Relaxed surfaces of ZnNiO3 (R-3)

Miller indices refer to the conventional cell with roughly a = 4.9 Å, c = 13.7 Å. A slab's termination, or an adsorbate's site, needn't be the most stable one. Unless it was free, the lattice is the bulk crystal's, which may come from another functional.

A (0001) slab (6 Ni, 18 O and 6 Zn atoms), relaxed in r2SCAN+rVV10:
30
Lattice="4.8823 0 0 -2.4412 4.2282 0 0 0 26.5969" pbc="T T F"
Zn 0 0 7.57
O 1.861 0.021 7.717
O 3.933 1.601 7.717
O 1.529 2.606 7.717
Ni 0 2.819 8.72
Ni 2.441 1.409 8.802
O 0.846 1.562 9.8
O -1.512 2.715 9.8
O 0.666 4.18 9.8
Zn 0 0 10.645
Zn 0 2.819 11.473
O 1.483 0.117 12.26
O 4.039 1.226 12.26
O 1.801 2.885 12.26
Ni 2.441 1.409 13.212
Ni 0 0 13.385
O 3.284 0.184 14.337
O 0.958 1.292 14.337
O 3.081 2.752 14.337
Zn 0 2.819 15.124
Zn 2.441 1.409 15.951
O -0.666 1.458 16.797
O 1.512 2.923 16.797
O -0.846 4.076 16.797
Ni 0 0 17.795
Ni 0 2.819 17.877
O 0.58 1.388 18.88
O -1.529 3.032 18.88
O 0.949 4.037 18.88
Zn 2.441 1.409 19.027

A (10-17) slab (12 Ni, 36 O and 12 Zn atoms), relaxed in r2SCAN+rVV10:
60
Lattice="4.8823 0 0 -2.4412 10.8458 0 0 0 24.2859" pbc="T T F"
O 0.864 1.712 6.955
Zn 0.009 3.289 7.514
O 2.815 8.407 7.489
Ni 0.038 0.233 7.604
O 3.009 3.241 7.637
O 1.771 9.402 7.596
Ni 2.427 1.548 7.971
O 0.932 4.711 8.301
O -0.709 10.734 8.334
Zn -0.103 8.927 8.471
O 3.344 5.594 8.719
O 3.913 1.049 8.862
Zn 2.42 7.198 8.976
Ni 2.427 4.077 9.211
O 0.554 7.192 9.389
O 1.739 2.357 9.57
Ni -0.021 5.407 9.715
O -1.509 8.466 10.127
O -0.847 3.819 10.175
Zn -0.029 2.035 10.327
Zn 2.43 0.379 10.439
O 0.852 9.476 10.54
O 1.501 4.881 10.653
Ni -0.013 7.914 11.062
O 0.639 0.137 11.2
O -0.654 6.165 11.308
Ni 2.433 9.254 11.505
O 3.389 1.465 11.801
O 1.599 7.662 11.985
Zn 2.432 5.875 12.063
Zn 0.009 4.278 12.223
O 0.842 2.491 12.301
O -0.947 8.688 12.484
Ni 0.008 0.899 12.781
O 3.095 3.988 12.978
O 1.803 10.017 13.086
Ni 2.454 2.239 13.224
O 0.94 5.273 13.633
O 1.589 0.677 13.746
Zn 0.011 9.774 13.847
Zn 2.47 8.119 13.959
O 3.288 6.334 14.111
O 3.95 1.688 14.159
Ni 2.462 4.746 14.571
O 0.702 7.796 14.716
O 1.888 2.961 14.897
Ni 0.014 6.076 15.075
Zn 0.021 2.955 15.31
O -1.472 9.105 15.424
O -0.903 4.559 15.567
Zn 2.544 1.226 15.815
O 1.509 5.443 15.985
O 0.709 10.265 15.952
Ni 0.014 8.605 16.315
O -0.568 6.912 16.649
O 0.67 0.751 16.69
Ni 2.403 9.921 16.682
O -0.374 1.746 16.797
Zn 2.432 6.865 16.772
O 1.577 8.441 17.331

A (0001) slab (10 Ni, 30 O and 10 Zn atoms), relaxed in r2SCAN+rVV10 with the first 20 atoms held:
50
Lattice="4.8823 0 0 -2.4412 4.2282 0 0 0 35.6076" pbc="T T F"
Ni 0 0 13.381
O 3.287 0.189 14.34
O 0.961 1.287 14.34
O 3.075 2.752 14.34
Zn 0 2.819 15.102
Zn 2.441 1.409 16.001
O -0.634 1.476 16.762
O 1.48 2.941 16.762
O -0.846 4.039 16.762
Ni 0 0 17.721
Ni 0 2.819 17.886
O 0.634 1.343 18.846
O -1.595 3.008 18.846
O 0.961 4.106 18.846
Zn 2.441 1.409 19.607
Zn 0 0 20.506
O 1.807 0.066 21.267
O 3.921 1.532 21.267
O 1.595 2.63 21.267
Ni 0 2.819 22.227
Zn 0 0 7.569
O 1.861 0.021 7.714
O 3.933 1.601 7.714
O 1.529 2.606 7.714
Ni 0 2.819 8.717
Ni 2.441 1.409 8.799
O 0.845 1.561 9.797
O -1.512 2.716 9.797
O 0.667 4.18 9.797
Zn 0 0 10.644
Zn 0 2.819 11.467
O 1.485 0.115 12.261
O 4.04 1.229 12.261
O 1.798 2.884 12.261
Ni 2.441 1.409 13.217
Ni 2.441 1.409 22.39
O 0.842 1.59 23.347
O -1.485 2.704 23.347
O 0.643 4.163 23.347
Zn 0 0 24.141
Zn 0 2.819 24.963
O 1.512 0.103 25.81
O 4.037 1.258 25.81
O 1.775 2.867 25.81
Ni 2.441 1.409 26.809
Ni 0 0 26.891
O 3.353 0.213 27.893
O 0.949 1.218 27.893
O 3.022 2.797 27.893
Zn 0 2.819 28.038
